Relaxed structures: amorphous Fe55Co30B15

A learned potential made each cell by melting and quenching, and DFT then relaxed it at 0 K.

A cell of the glass, with its volume free (B15Co29Fe54), relaxed in r2SCAN:
98
Lattice="10.1306 0 0 0 10.1306 0 0 0 10.1306" pbc="T T T"
Co 6.158 1.151 0.005
Fe 3.832 2.903 0.145
B 1.7 2.839 0.368
Fe 5.575 7.51 0.418
Fe 1.262 6.36 0.477
Co 7.564 9.055 0.541
Fe 9.933 9.821 0.476
Fe 7.959 6.439 0.663
B 5.625 9.579 0.896
Co 1.947 0.881 0.956
Fe 8.333 1.546 0.971
B 4.46 4.513 1.318
Co 5.975 2.973 1.595
Fe 7.942 4.081 1.635
Fe 2.191 4.428 1.627
Fe 1.842 8.673 1.598
Fe 4.338 1.125 1.851
Fe 0.135 2.933 1.865
Fe 9.492 7.92 2.017
Fe 3.658 6.471 2.093
B 8.508 9.886 2.106
Co 9.929 5.356 2.2
Co 5.989 5.644 2.257
Fe 4.316 8.882 2.288
Fe 6.556 0.439 2.509
Fe 0.236 0.626 2.688
B 7.95 5.966 2.736
Fe 7.034 7.952 2.702
Fe 2.321 2.205 2.884
B 2.42 0.075 2.978
Co 1.373 6.769 3.029
Co 4.164 3.6 3.119
Co 8.434 2.104 3.238
B 5.481 2.041 3.441
Fe 6.459 3.777 3.927
B 4.914 5.317 3.877
Fe 8.724 4.319 3.983
Fe 0.607 8.876 4.03
Fe 9.14 6.813 4.143
Fe 2.824 8.469 4.122
Fe 8.495 9.753 4.121
Co 0.708 3.33 4.219
Fe 4.838 7.292 4.236
Fe 4.073 0.701 4.256
B 0.546 5.371 4.345
Fe 2.805 5.449 4.262
Co 5.986 9.28 4.47
Fe 6.814 6.033 4.687
Co 1.341 0.93 4.846
Fe 6.908 1.376 4.89
B 7.551 8.031 4.975
Co 2.907 3.036 5.115
B 9.26 8.343 5.498
Co 9.145 1.949 5.637
Fe 0.823 6.978 5.734
B 4.107 9.021 5.678
B 9.966 9.919 5.746
Fe 5.097 2.64 5.868
Fe 4.711 5.101 5.93
Fe 9.609 4.641 6.117
Co 7.294 4.002 6.176
Fe 3.354 7.096 6.217
Fe 1.912 4.987 6.404
Co 1.863 9.052 6.387
Fe 5.432 0.231 6.509
Fe 3.079 0.98 6.494
Fe 8.312 6.778 6.539
Fe 5.879 7.837 6.455
Fe 7.844 9.608 6.548
Fe 1.116 2.713 6.749
B 6.436 5.842 7.001
Fe 7.06 1.866 7.388
Co 0.237 0.675 7.48
Fe 3.442 3.374 7.527
Co 9.918 8.426 7.467
B 3.407 5.462 7.74
Co 9.224 3.127 7.932
Fe 3.79 8.983 7.881
Co 5.606 4.114 8.001
Fe 10.095 5.852 8.141
Fe 2.029 7.025 8.232
Co 4.777 1.571 8.309
Co 7.891 5.105 8.326
Co 4.877 6.748 8.265
Fe 7.277 7.414 8.615
Co 6.043 9.455 8.623
Fe 8.319 0.38 8.823
Fe 2.391 1.533 8.79
Co 1.693 4.186 8.893
Co 1.57 9.423 9.031
Fe 7.336 3.066 9.511
Fe 0.119 1.867 9.603
Fe 9.705 7.736 9.603
Co 3.604 5.421 9.811
Co 3.912 10.051 9.999
Fe 9.757 4.327 10.078
Fe 5.982 5.114 10.088
Co 3.288 7.782 10.079

A cell of the glass, with its volume free (B15Co31Fe56), relaxed in r2SCAN:
102
Lattice="10.3054 0 0 0 10.3054 0 0 0 10.3054" pbc="T T T"
B 4.798 5.459 0.349
Co 4.421 7.451 0.256
Fe 8.383 8.593 0.282
B 10.282 7.741 0.445
Fe 3.811 10.046 0.443
Fe 2.072 8.265 0.498
Fe 1.676 0.667 0.733
B 7.959 5.198 0.723
Co 1.028 5.945 0.717
Fe 5.557 1.427 0.811
B 6.347 4.713 0.804
Fe 7.553 2.815 0.939
Fe 9.699 4.174 0.921
Fe 2.991 4.537 0.927
Fe 9.773 1.631 1.183
Co 10.229 9.595 1.551
Fe 7.519 0.274 1.781
Co 1.401 3.013 1.838
Co 5.049 3.551 1.829
Co 9.011 6.501 1.911
Fe 6.497 8.135 2.015
B 4.344 8.302 1.972
Fe 5.346 5.996 2.326
Fe 3.321 1.701 2.43
Fe 3.067 6.678 2.449
Fe 0.895 7.569 2.391
Co 5.094 10.097 2.438
Fe 2.675 9.397 2.625
Fe 7.378 4.583 2.705
Fe 0.943 5.095 3.001
Fe 8.636 8.709 3.087
Fe 9.463 3.174 3.224
Co 1.181 0.738 3.328
Co 9.107 0.724 3.484
Fe 5.479 1.955 3.487
Fe 3.417 4.25 3.459
B 0.432 9.171 3.491
B 9.062 5.393 3.737
Fe 7.166 6.731 4.087
Fe 4.558 8.092 4.099
Fe 1.428 2.781 4.221
B 4.373 5.959 4.173
Fe 10.02 7.139 4.245
Fe 6.575 9.753 4.21
Co 3.846 0.27 4.524
Co 7.498 2.06 4.478
Fe 5.673 4.275 4.532
Fe 2.358 6.338 4.785
Co 2.117 8.706 4.815
Fe 8.051 4.171 5.111
Co 3.585 2.514 5.189
Co 0.133 4.763 5.217
B 8.47 8.336 5.186
B 2.096 4.305 5.269
Co 10.218 9.513 5.346
Fe 9.806 2.18 5.545
Fe 8.187 0.061 5.841
Fe 1.709 0.764 5.801
B 6.829 5.59 5.909
Fe 5.785 1.14 6.047
Fe 8.677 6.419 5.983
Fe 5.1 6.58 6.055
Fe 3.817 4.658 6.222
Co 0.616 7.35 6.31
Fe 6.721 8.25 6.27
Co 4.442 9.253 6.38
B 3.64 0.985 6.623
Fe 1.444 2.973 6.984
Co 3.049 7.343 6.956
Fe 7.897 2.214 7.054
Co 6.315 4.018 7.077
Fe 1.63 5.408 7.109
Fe 9.162 4.357 7.278
Co 1.453 9.279 7.253
Co 9.905 0.654 7.49
Fe 4.39 2.703 7.581
Fe 9.1 8.43 7.588
B 9.84 6.262 7.673
Co 7.27 6.31 7.812
Fe 7.114 9.994 7.972
Co 5.33 8.008 8.281
Fe 4.657 0.352 8.431
Co 2.273 0.914 8.44
Fe 4.888 5.578 8.366
Co 2.844 3.982 8.662
Fe 0.93 7.321 8.768
B 7.329 8.034 8.836
Co 3.159 8.813 8.803
Fe 6.547 1.879 8.932
Fe 0.418 4.785 9.027
Fe 9.256 2.647 9.077
Fe 7.544 4.325 9.151
B 0.321 1.133 9.36
Co 2.852 6.217 9.385
Co 0.356 9.474 9.432
Fe 9.02 6.442 9.643
Co 8.536 0.486 9.725
Co 5.27 3.665 9.689
Co 1.192 2.802 9.874
Fe 3.479 2.218 10.22
Fe 6.121 9.392 10.175
Fe 6.601 6.66 10.269

A cell of the glass, with its volume free (B15Co29Fe54), relaxed in r2SCAN:
98
Lattice="10.1376 0 0 0 10.1376 0 0 0 10.1376" pbc="T T T"
Fe 8.826 1.946 0.016
Fe 4.456 3.066 0.242
Fe 3.78 6.703 0.193
Fe 8.32 4.447 0.353
Fe 6.082 5.027 0.45
Fe 0.581 3.531 0.646
Fe 0.015 8.443 0.748
Fe 7.142 8.858 0.656
Fe 1.482 6.413 0.867
Co 2.491 8.65 1.335
Fe 2.281 1.75 1.428
Fe 6.745 2.59 1.433
Fe 2.693 4.369 1.43
Co 4.632 1.038 1.464
Co 9.442 6.031 1.591
Co 7.149 6.757 1.57
B 5.193 6.501 1.748
Fe 8.678 0.263 1.762
B 0.188 1.72 1.768
B 6.4 0.293 1.94
Fe 4.858 8.528 1.962
Co 8.919 3.072 2.243
B 8.715 8.158 2.222
Co 4.883 4.597 2.345
B 3.241 0.027 2.371
B 3.752 2.826 2.351
Fe 1.007 0.007 2.674
Fe 3.349 6.624 2.833
Co 7.275 4.619 2.923
Co 0.681 7.697 2.937
Fe 1.13 5.336 3.089
Fe 6.948 8.792 3.225
Co 1.266 2.897 3.301
Fe 5.504 2.534 3.405
Co 8.438 6.731 3.629
Fe 7.354 1.084 3.686
Fe 5.957 6.538 3.743
Fe 5.06 0.101 3.812
Co 3.168 1.48 3.811
Co 9.581 1.619 3.919
Co 2.807 8.965 3.89
Fe 3.282 4.137 4.075
Fe 9.141 9.282 4.108
Fe 9.345 4.339 4.191
B 0.975 8.619 4.691
Co 5.58 4.438 4.803
B 4.256 5.995 4.815
Co 2.372 6.725 4.996
Fe 4.678 8.114 4.991
Fe 1.296 0.52 5.078
Fe 7.598 2.948 5.167
Fe 10.068 6.804 5.191
Co 1.256 4.546 5.325
Co 7.646 5.491 5.497
B 8.586 0.82 5.595
Fe 7.44 7.938 5.593
Co 6.534 0 5.682
Fe 4.906 2.233 5.694
Co 3.738 0.201 5.997
Fe 2.366 2.481 5.967
Fe 10.057 2.389 6.152
Fe 9.809 9.205 6.353
Fe 3.49 4.814 6.477
Fe 5.628 6.269 6.517
Co 2.083 8.577 6.46
Fe 9.488 4.734 6.712
Co 6.162 3.796 6.965
Co 7.394 1.599 7.208
Fe 1.331 6.339 7.182
B 1.499 4.186 7.265
Fe 9.04 7.046 7.336
Fe 5.453 8.652 7.251
Co 1.721 0.545 7.561
B 7.06 7.32 7.664
Fe 3.624 7.156 7.787
Fe 5.233 0.879 7.946
B 3.568 9.491 7.866
Co 9.399 0.805 8.01
Fe 3.642 2.771 8.009
Fe 7.566 9.29 8.155
Co 8.776 3.301 8.306
Fe 7.41 5.327 8.293
Fe 0.948 2.615 8.477
Fe 4.822 4.965 8.576
Co 0.036 8.678 8.573
Fe 2.469 4.742 9.03
Fe 6.529 3.039 9.121
Fe 0.028 5.453 9.077
B 1.961 6.672 9.077
Fe 2.214 8.661 9.202
Co 5.888 7.119 9.299
Fe 3.185 0.842 9.495
Fe 8.378 7.124 9.673
Co 4.752 9.153 9.653
B 8.827 9.894 9.769
Co 6.708 0.79 9.903
B 2.441 2.887 9.89
Fe 0.717 0.534 10.129

A cell of the glass, with its volume free (B15Co31Fe56), relaxed in r2SCAN:
102
Lattice="10.2958 0 0 0 10.2958 0 0 0 10.2958" pbc="T T T"
Co 6.961 7.305 0.071
Fe 2.823 4.03 0.193
Co 5.429 3.2 0.41
Fe 5.066 8.962 0.393
Fe 7.444 1.429 0.529
Co 9.227 7.501 0.605
Fe 0.934 8.698 0.639
Co 1.518 6.145 0.666
Fe 3.081 10.246 0.736
Fe 9.412 10.248 0.937
Fe 6.605 5.138 0.996
Co 9.084 4.923 1.076
Fe 1.29 1.5 1.247
Co 9.403 2.646 1.389
B 7.352 3.249 1.501
Co 3.108 7.751 1.566
Co 3.498 2.467 1.816
Co 1.258 3.919 1.948
Fe 4.074 5.177 1.881
Fe 5.488 7.176 1.908
Fe 5.339 0.943 2.02
Fe 7.114 9.29 2.115
Fe 7.854 6.84 2.322
B 1.141 7.534 2.289
B 3.205 0.655 2.74
Fe 1.541 9.669 2.671
Fe 10.218 5.926 2.801
Fe 7.685 1.649 2.95
Co 9.618 8.448 3.009
Fe 9.987 0.917 3.115
Co 5.635 3.594 3.055
Fe 4.434 9.235 3.118
Fe 8.004 4.306 3.216
Co 2.3 5.992 3.241
B 6.386 5.635 3.255
B 3.972 7.172 3.261
Co 9.981 3.262 3.74
B 8.448 10.073 3.731
Fe 1.843 1.894 3.826
Co 3.294 3.751 3.83
B 1.384 4.299 3.989
Co 6.043 7.621 4.133
Fe 4.518 1.527 4.227
Fe 1.453 7.849 4.335
Fe 4.637 5.605 4.378
Fe 6.403 10.24 4.381
Fe 8.271 6.381 4.525
Fe 2.73 10.105 4.708
Co 6.848 2.613 4.899
B 0.069 1.687 5.021
Fe 0.106 9.796 5.002
Fe 0.212 5.55 5.098
Co 3.588 7.642 5.149
Fe 8.079 8.654 5.126
B 9.87 7.636 5.26
Fe 6.598 5.01 5.439
Fe 8.471 0.984 5.641
Fe 8.801 3.907 5.679
Fe 1.217 3.195 5.844
Fe 4.545 3.445 5.808
Fe 2.596 5.311 5.769
Fe 4.762 9.458 6.106
Fe 6.312 7.247 6.446
Fe 5.784 1.275 6.479
Fe 3.239 1.397 6.523
Fe 1.235 7.146 6.616
Co 8.861 6.482 6.789
Fe 0.677 1.026 6.924
Fe 2.164 9.284 6.884
Co 9.948 8.863 7.116
Fe 7.179 9.626 7.081
Co 6.772 3.474 7.271
Co 4.754 5.224 7.33
Fe 3.712 7.38 7.383
Fe 0.328 4.857 7.461
B 8.415 4.647 7.646
Fe 9.157 2.665 7.708
Fe 2.667 3.683 7.683
B 0.873 2.798 8.04
Fe 4.725 2.56 8.293
Co 6.9 5.864 8.335
B 5.718 10.256 8.349
Co 8.988 0.243 8.398
Co 7.046 1.506 8.509
Co 8.193 7.952 8.451
Co 5.61 8.177 8.486
Fe 3.695 10.12 8.453
Co 2.428 5.765 8.619
Fe 0.502 7.268 8.901
B 4.082 4.427 9.026
B 5.811 4.354 9.031
Fe 1.153 10.014 9.059
Co 9.054 5.771 9.265
Fe 2.436 1.875 9.352
Fe 2.886 8.06 9.533
B 9.622 8.983 9.493
Co 10.204 1.782 9.607
Fe 7.845 3.635 9.594
Fe 0.495 4.039 9.802
Co 7.242 9.643 9.822
Fe 4.636 6.257 9.921
Co 5.103 0.977 10.018
